Relaxed point defects in GaAl3Sb4 (P-43m)

Each is one defect in a periodic cell, named by the atoms that it adds and removes. Nearby atoms may have rearranged, and its site needn't be the most stable one. Unless it was free, the lattice is the bulk crystal's, which may come from another functional.

Cd in place of one Al atom (Al35CdGa12Sb48, charge -1), relaxed in r2SCAN+rVV10:
96
Lattice="6.1459 12.2918 6.1459 6.1459 6.1459 -12.2918 -6.1459 12.2918 -6.1459" pbc="T T T"
Al 0.001 15.368 -15.363
Al 3.083 24.585 -15.339
Sb 1.526 16.92 -13.826
Sb 4.596 19.973 -13.832
Al 3.072 9.236 -12.296
Ga 0.003 12.293 -12.296
Ga 6.114 12.294 -12.298
Al 3.067 15.369 -12.3
Ga -0.033 18.428 -12.287
Ga 6.137 18.441 -12.297
Al 3.075 21.529 -12.285
Sb 4.564 10.807 -10.809
Sb 1.526 13.839 -10.766
Sb 7.676 13.809 -10.758
Sb 4.616 16.901 -10.762
Sb 1.529 19.966 -10.771
Sb 7.676 19.963 -10.754
Sb 4.624 23.053 -10.755
Sb -1.536 16.89 -10.742
Al 0.012 9.212 -9.217
Cd 6.145 9.213 -9.216
Al -3.059 12.281 -9.222
Al 3.066 12.292 -9.242
Al 0.007 15.359 -9.222
Al 6.149 15.353 -9.217
Al 3.07 18.433 -9.225
Al 0 21.504 -9.226
Al 6.146 21.512 -9.22
Al 3.074 24.579 -9.218
Al 9.216 24.576 -9.218
Sb 1.548 10.751 -7.677
Sb -1.508 13.818 -7.698
Sb 4.615 13.812 -7.681
Sb 1.534 16.904 -7.679
Sb 7.679 16.902 -7.677
Sb 4.613 19.968 -7.686
Sb 10.761 19.967 -7.671
Sb 1.528 23.049 -7.68
Sb 7.667 23.047 -7.688
Sb 4.608 26.12 -7.681
Sb 4.551 7.627 -7.631
Sb 7.727 10.811 -7.627
Al -3.065 9.214 -6.151
Ga -6.111 12.281 -6.156
Ga 0.009 12.282 -6.155
Al -3.061 15.327 -6.156
Al 3.079 15.353 -6.151
Al 3.076 21.504 -6.15
Al 3.07 3.068 -6.138
Ga 0 6.145 -6.133
Al 3.065 9.184 -6.128
Ga 6.179 12.3 -6.134
Al 9.231 15.367 -6.136
Ga -0.009 18.425 -6.148
Ga 6.156 18.442 -6.141
Sb -4.56 13.773 -4.663
Sb 1.523 7.67 -4.582
Sb -1.509 10.745 -4.624
Sb 4.62 10.758 -4.628
Sb 1.533 13.822 -4.613
Sb 7.68 13.849 -4.59
Sb -1.544 16.9 -4.616
Sb 4.616 16.903 -4.621
Sb 10.769 16.919 -4.616
Sb 1.536 19.957 -4.627
Sb 7.695 19.969 -4.608
Sb 4.623 23.045 -4.622
Al 0.003 3.067 -3.062
Al 3.066 6.124 -3.06
Al -0.004 9.212 -3.068
Al -3.063 12.272 -3.102
Al 3.072 12.27 -3.079
Al -0.006 15.359 -3.074
Al 6.131 15.36 -3.056
Al 3.075 18.426 -3.075
Al 0.019 21.504 -3.086
Al 9.21 18.413 -3.045
Sb 1.542 23.037 -1.555
Sb 1.527 4.607 -1.512
Sb -1.545 7.693 -1.548
Sb 4.608 7.679 -1.538
Sb 1.526 10.755 -1.527
Sb 4.594 13.815 -1.535
Sb 1.528 16.904 -1.533
Sb 7.653 16.891 -1.52
Sb -1.517 19.992 -1.54
Sb 4.615 19.963 -1.539
Al 3.068 9.208 0.008
Ga 6.144 12.29 0.001
Al 3.066 15.358 0.006
Ga 0 18.442 0.001
Sb 4.616 10.756 1.53
Sb 7.678 13.818 1.538
Sb 4.611 16.898 1.534
Sb 1.536 19.975 1.532
Al 3.08 12.286 3.08

Cd in place of one Al atom (Al35CdGa12Sb48, atomic moments summing to 0.5 μB), relaxed in r2SCAN+rVV10:
96
Lattice="6.1459 12.2918 6.1459 6.1459 6.1459 -12.2918 -6.1459 12.2918 -6.1459" pbc="T T T"
Al 3.072 12.305 -15.363
Al 0.001 15.382 -15.362
Sb 1.527 16.926 -13.823
Sb 4.6 19.986 -13.829
Al 3.073 9.259 -12.295
Ga 0.004 12.309 -12.293
Ga 6.124 12.326 -12.291
Al 3.071 15.386 -12.296
Ga -0.019 18.443 -12.279
Al 3.08 21.549 -12.283
Sb 4.568 10.82 -10.807
Sb 7.679 13.833 -10.753
Sb 1.523 13.852 -10.763
Sb 4.618 16.919 -10.764
Sb 1.532 19.982 -10.767
Sb 7.677 19.984 -10.755
Sb 4.627 23.066 -10.752
Sb -1.539 16.902 -10.737
Al 0.01 9.232 -9.218
Cd 6.147 9.241 -9.214
Al -3.063 12.304 -9.219
Al 3.069 12.32 -9.239
Al 9.228 12.316 -9.192
Al 0.003 15.379 -9.214
Al 6.149 15.381 -9.216
Al 3.072 18.453 -9.224
Al 9.224 18.454 -9.212
Al 6.148 21.53 -9.217
Al 3.075 24.596 -9.218
Sb 1.547 10.77 -7.683
Sb -1.521 13.834 -7.683
Sb 4.618 13.831 -7.682
Sb 1.533 16.919 -7.678
Sb 7.681 16.92 -7.674
Sb 4.616 19.982 -7.684
Sb 10.76 19.983 -7.669
Sb 1.531 23.062 -7.678
Sb 7.669 23.065 -7.686
Sb 4.609 26.132 -7.678
Sb 4.558 7.62 -7.632
Sb 7.725 10.821 -7.625
Ga -6.121 12.295 -6.159
Ga 0.01 12.305 -6.15
Al 3.071 3.086 -6.14
Ga 0.001 6.164 -6.135
Al -3.067 9.23 -6.148
Al 3.076 9.219 -6.141
Ga 6.175 12.325 -6.136
Al -3.072 15.365 -6.143
Al 3.081 15.379 -6.15
Al 9.228 15.383 -6.139
Ga -0.005 18.445 -6.144
Ga 6.155 18.46 -6.14
Al 3.077 21.521 -6.149
Sb -4.565 13.767 -4.658
Sb 1.532 7.686 -4.597
Sb -1.505 10.757 -4.627
Sb 4.622 10.773 -4.628
Sb 1.538 13.84 -4.615
Sb 7.681 13.858 -4.594
Sb -1.542 16.917 -4.61
Sb 4.619 16.921 -4.618
Sb 10.768 16.925 -4.617
Sb 1.537 19.974 -4.623
Sb 7.694 19.986 -4.611
Sb 4.621 23.061 -4.62
Al 0.003 3.087 -3.062
Al 3.071 6.153 -3.061
Al 0.004 9.233 -3.07
Al 6.149 9.232 -3.079
Al -3.057 12.285 -3.091
Al 3.074 12.294 -3.079
Al -0.005 15.376 -3.072
Al 6.132 15.376 -3.061
Al 3.074 18.446 -3.072
Al 9.205 18.429 -3.056
Al 0.012 21.52 -3.085
Sb 1.541 23.047 -1.554
Sb 1.523 4.628 -1.511
Sb -1.538 7.704 -1.546
Sb 4.611 7.695 -1.532
Sb 1.529 10.773 -1.529
Sb 4.601 13.829 -1.533
Sb 1.529 16.917 -1.533
Sb 7.652 16.903 -1.521
Sb -1.517 20 -1.535
Sb 4.619 19.98 -1.538
Al 3.072 9.234 0.007
Ga -0.004 12.316 -0.002
Ga 6.148 12.306 0.001
Al 3.071 15.377 0.004
Ga 0.002 18.455 0.002
Sb 4.617 10.775 1.534
Sb 7.677 13.834 1.538
Sb 4.614 16.916 1.535
Sb 1.535 19.986 1.531
